Relaxed structures from a DFT study of perovskite CaTiO3 with 1 Mg for Ca in 8 formula units; stress-free

They can include metastable forms, forms that only their symmetry keeps from distorting, and reference structures, such as a clean host or a free molecule. Many lattices were held, and may come from another functional. Learned potentials proposed many of the starting structures, and made any amorphous part.

A crystal, started in the perovskite structure (Ca7MgTi8O24), loosely relaxed in PBEsol with the lattice free:
{"group": "Pm", "cell": {"a": 7.569, "b": 7.578, "c": 7.677, "beta": 91.19}, "sites": [["Ca", "1a", 0.0333, 0, 0.9905], ["Ca", "1a", 0.5228, 0, 0.4744], ["Ca", "1a", 0.5231, 0, 0.9746], ["Ca", "1b", 0.472, 0.5, 0.5068], ["Ca", "1b", 0.4849, 0.5, 0.0327], ["Ca", "1b", 0.9832, 0.5, 0.0209], ["Ca", "1b", 0.9872, 0.5, 0.5268], ["Mg", "1a", 0.9722, 0, 0.5625], ["O", "1a", 0.1916, 0, 0.709], ["O", "1a", 0.2802, 0, 0.2839], ["O", "1a", 0.7149, 0, 0.208], ["O", "1a", 0.7992, 0, 0.7854], ["O", "1b", 0.235, 0.5, 0.1971], ["O", "1b", 0.3105, 0.5, 0.7738], ["O", "1b", 0.7213, 0.5, 0.6855], ["O", "1b", 0.7995, 0.5, 0.2769], ["O", "2c", 0.0058, 0.2254, 0.1882], ["O", "2c", 0.0059, 0.2978, 0.7819], ["O", "2c", 0.2177, 0.2961, 0.4924], ["O", "2c", 0.2984, 0.2083, 0.9894], ["O", "2c", 0.5065, 0.2026, 0.7001], ["O", "2c", 0.5099, 0.2836, 0.2877], ["O", "2c", 0.7111, 0.2919, 0.9895], ["O", "2c", 0.8105, 0.1999, 0.4926], ["Ti", "2c", 0.2455, 0.2487, 0.2583], ["Ti", "2c", 0.2539, 0.251, 0.7549], ["Ti", "2c", 0.7471, 0.2564, 0.7561], ["Ti", "2c", 0.7587, 0.2469, 0.257]]}

A crystal, started in the perovskite structure (Ca7MgTi8O24), loosely relaxed in PBEsol with the lattice free:
{"group": "Pmm2", "cell": {"a": 7.564, "b": 7.575, "c": 7.641}, "sites": [["Ca", "1a", 0, 0, 0.5534], ["Ca", "1b", 0, 0.5, 0.0213], ["Ca", "1b", 0, 0.5, 0.526], ["Ca", "1c", 0.5, 0, 0.4724], ["Ca", "1c", 0.5, 0, 0.9775], ["Ca", "1d", 0.5, 0.5, 0.0471], ["Ca", "1d", 0.5, 0.5, 0.4978], ["Mg", "1a", 0, 0, 0.9965], ["O", "2e", 0.1978, 0, 0.8047], ["O", "2e", 0.3022, 0, 0.2128], ["O", "2f", 0.1994, 0.5, 0.2735], ["O", "2f", 0.2831, 0.5, 0.6991], ["O", "2g", 0, 0.2019, 0.178], ["O", "2g", 0, 0.2974, 0.771], ["O", "2h", 0.5, 0.1973, 0.7118], ["O", "2h", 0.5, 0.2894, 0.2845], ["O", "4i", 0.2123, 0.2101, 0.4932], ["O", "4i", 0.2902, 0.2898, 0.9942], ["Ti", "4i", 0.2431, 0.2435, 0.255], ["Ti", "4i", 0.2534, 0.2545, 0.7601]]}

A crystal, started in the perovskite structure (Ca7MgTi8O24), relaxed in PBEsol with the lattice free:
{"group": "Pm", "cell": {"a": 7.563, "b": 7.575, "c": 7.614, "beta": 91.2}, "sites": [["Ca", "1a", 0.4669, 0, 0.516], ["Ca", "1a", 0.481, 0, 0.0344], ["Ca", "1a", 0.9708, 0, 0.0238], ["Ca", "1a", 0.978, 0, 0.5318], ["Ca", "1b", 0.0254, 0.5, 0.9865], ["Ca", "1b", 0.52, 0.5, 0.9728], ["Ca", "1b", 0.5202, 0.5, 0.4798], ["Mg", "1b", 0.0116, 0.5, 0.4984], ["O", "1a", 0.225, 0, 0.1998], ["O", "1a", 0.2999, 0, 0.7827], ["O", "1a", 0.7168, 0, 0.6904], ["O", "1a", 0.7835, 0, 0.2849], ["O", "1b", 0.1827, 0.5, 0.7078], ["O", "1b", 0.2458, 0.5, 0.3156], ["O", "1b", 0.7034, 0.5, 0.2137], ["O", "1b", 0.7783, 0.5, 0.8004], ["O", "2c", 0.2051, 0.2008, 0.4987], ["O", "2c", 0.29, 0.2986, 0.9976], ["O", "2c", 0.4971, 0.2218, 0.2953], ["O", "2c", 0.4972, 0.2935, 0.7025], ["O", "2c", 0.7031, 0.2071, 0.9953], ["O", "2c", 0.8103, 0.3057, 0.4969], ["O", "2c", 0.9954, 0.2761, 0.194], ["O", "2c", 0.998, 0.2038, 0.7925], ["Ti", "2c", 0.2415, 0.2493, 0.2614], ["Ti", "2c", 0.2486, 0.2506, 0.7576], ["Ti", "2c", 0.7476, 0.2484, 0.757], ["Ti", "2c", 0.7529, 0.254, 0.2586]]}

A crystal, started in the perovskite structure (Ca7MgTi8O24), relaxed in r2SCAN+rVV10 with the lattice free:
{"group": "Pm", "cell": {"a": 7.571, "b": 7.59, "c": 7.613, "beta": 91.06}, "sites": [["Ca", "1a", 0.468, 0, 0.5146], ["Ca", "1a", 0.4819, 0, 0.0327], ["Ca", "1a", 0.9718, 0, 0.023], ["Ca", "1a", 0.9786, 0, 0.5302], ["Ca", "1b", 0.0236, 0.5, 0.988], ["Ca", "1b", 0.5184, 0.5, 0.4801], ["Ca", "1b", 0.5195, 0.5, 0.974], ["Mg", "1b", 0.0114, 0.5, 0.4996], ["O", "1a", 0.2266, 0, 0.2014], ["O", "1a", 0.2989, 0, 0.7829], ["O", "1a", 0.7172, 0, 0.6914], ["O", "1a", 0.7807, 0, 0.286], ["O", "1b", 0.1831, 0.5, 0.7074], ["O", "1b", 0.2426, 0.5, 0.3157], ["O", "1b", 0.7069, 0.5, 0.213], ["O", "1b", 0.7782, 0.5, 0.8001], ["O", "2c", 0.2057, 0.2014, 0.4989], ["O", "2c", 0.2896, 0.2982, 0.998], ["O", "2c", 0.4972, 0.2246, 0.2954], ["O", "2c", 0.4975, 0.2929, 0.703], ["O", "2c", 0.7035, 0.2078, 0.9953], ["O", "2c", 0.8113, 0.306, 0.4971], ["O", "2c", 0.9954, 0.2736, 0.1943], ["O", "2c", 0.9983, 0.2044, 0.7926], ["Ti", "2c", 0.2414, 0.2496, 0.2605], ["Ti", "2c", 0.2476, 0.2504, 0.7569], ["Ti", "2c", 0.7474, 0.2488, 0.7563], ["Ti", "2c", 0.7529, 0.2541, 0.2584]]}

A crystal, started in the perovskite structure (Ca7MgTi8O24), relaxed in LDA with the lattice free:
{"group": "Pm", "cell": {"a": 7.502, "b": 7.503, "c": 7.513, "beta": 91.28}, "sites": [["Ca", "1a", 0.4654, 0, 0.5166], ["Ca", "1a", 0.4808, 0, 0.0348], ["Ca", "1a", 0.9681, 0, 0.0242], ["Ca", "1a", 0.978, 0, 0.531], ["Ca", "1b", 0.027, 0.5, 0.9847], ["Ca", "1b", 0.5202, 0.5, 0.9696], ["Ca", "1b", 0.521, 0.5, 0.4783], ["Mg", "1b", 0.013, 0.5, 0.4936], ["O", "1a", 0.2231, 0, 0.1993], ["O", "1a", 0.3017, 0, 0.7845], ["O", "1a", 0.7168, 0, 0.6899], ["O", "1a", 0.785, 0, 0.2862], ["O", "1b", 0.1818, 0.5, 0.7075], ["O", "1b", 0.2464, 0.5, 0.3191], ["O", "1b", 0.6998, 0.5, 0.2147], ["O", "1b", 0.7792, 0.5, 0.8028], ["O", "2c", 0.2053, 0.1994, 0.5003], ["O", "2c", 0.2911, 0.2999, 0], ["O", "2c", 0.4971, 0.2199, 0.2973], ["O", "2c", 0.4977, 0.2948, 0.703], ["O", "2c", 0.703, 0.2064, 0.9971], ["O", "2c", 0.8112, 0.3066, 0.499], ["O", "2c", 0.9952, 0.2787, 0.1949], ["O", "2c", 0.9987, 0.203, 0.7947], ["Ti", "2c", 0.2418, 0.2501, 0.258], ["Ti", "2c", 0.2474, 0.25, 0.7551], ["Ti", "2c", 0.7482, 0.2494, 0.7533], ["Ti", "2c", 0.751, 0.2534, 0.2557]]}
